Relaxed structures: Fm-3m Li2S(110) on Fd-3m Ge(110)

1 cell of Li2S(110) on 1 of Ge(110), with [1-10] along [1-10]; the film is strained by +0.0% and +0.0% in the plane and +0.1% along its normal. The learned potential PET-MAD placed the film on the substrate, for up to three pairs of terminations. DFT then relaxed up to 6 Å on each side of the interface, with the rest of the substrate held and the rest of the film rigid, and the same atoms of each slab alone.

The interface (22 Ge, 2 H, 18 Li and 9 S atoms), relaxed in r2SCAN+rVV10:
51
Lattice="4.0008 0 0 0 5.658 0 0 0 53.76" pbc="T T F"
H 0.011 1.942 7.234
H 2.002 5.136 7.23
Ge 0.004 2.852 8.476
Ge 2.004 4.229 8.476
Ge 2.004 0.001 10.447
Ge 0.004 1.418 10.447
Ge 0.002 2.829 12.45
Ge 2.003 4.246 12.449
Ge 2 0 14.45
Ge 0 1.415 14.45
Ge 0 2.829 16.451
Ge 2 4.244 16.451
Ge 2 0 18.451
Ge 0 1.415 18.451
Ge 0 2.829 20.451
Ge 2 4.244 20.451
Ge 2 0 22.452
Ge 0 1.415 22.452
Ge 2 4.232 24.435
Ge 4 2.822 24.467
Ge 2 5.638 26.421
Ge 4 1.384 26.47
Ge 4 3.015 28.312
Ge 2 4.454 28.532
Li 1.998 0.507 30.466
S 3.999 1.973 30.573
Li 1.998 3.316 30.768
Li 3.999 0.548 32.602
Li 3.999 3.426 32.629
S 1.998 4.824 32.637
Li 1.998 0.569 34.624
S 3.998 1.984 34.604
Li 1.998 3.4 34.626
Li 3.998 0.569 36.627
Li 3.998 3.398 36.627
S 1.998 4.812 36.627
Li 1.998 0.569 38.63
S 3.998 1.983 38.63
Li 1.998 3.398 38.63
Li 3.998 0.569 40.634
Li 3.998 3.398 40.634
S 1.998 4.812 40.634
Li 1.999 0.573 42.626
S 4 1.984 42.608
Li 1.999 3.395 42.625
Li 3.997 0.585 44.615
Li 4 3.383 44.614
S 1.999 4.813 44.656
Li 2.001 0.719 46.521
Li 2 3.247 46.517
S 0.001 1.984 46.586

The strained slab of Fm-3m Li2S(110) alone (18 Li and 9 S atoms), relaxed in r2SCAN+rVV10:
27
Lattice="4.0008 0 0 0 5.658 0 0 0 30.24" pbc="T T F"
Li 2 0.705 7.229
S 0.001 1.971 7.164
Li 1.999 3.234 7.234
Li 3.998 0.573 9.137
Li 4 3.369 9.137
S 1.999 4.8 9.095
Li 1.998 0.559 11.124
S 3.999 1.97 11.143
Li 1.997 3.382 11.125
Li 3.998 0.555 13.117
Li 3.998 3.385 13.117
S 1.997 4.799 13.117
Li 1.997 0.555 15.12
S 3.998 1.97 15.12
Li 1.997 3.385 15.12
Li 3.998 0.555 17.123
Li 3.998 3.385 17.123
S 1.997 4.799 17.123
Li 1.998 0.559 19.116
S 3.999 1.97 19.097
Li 1.998 3.381 19.114
Li 3.996 0.572 21.104
Li 3.999 3.369 21.103
S 1.998 4.8 21.146
Li 2 0.705 23.01
Li 1.999 3.234 23.006
S 0.001 1.97 23.076
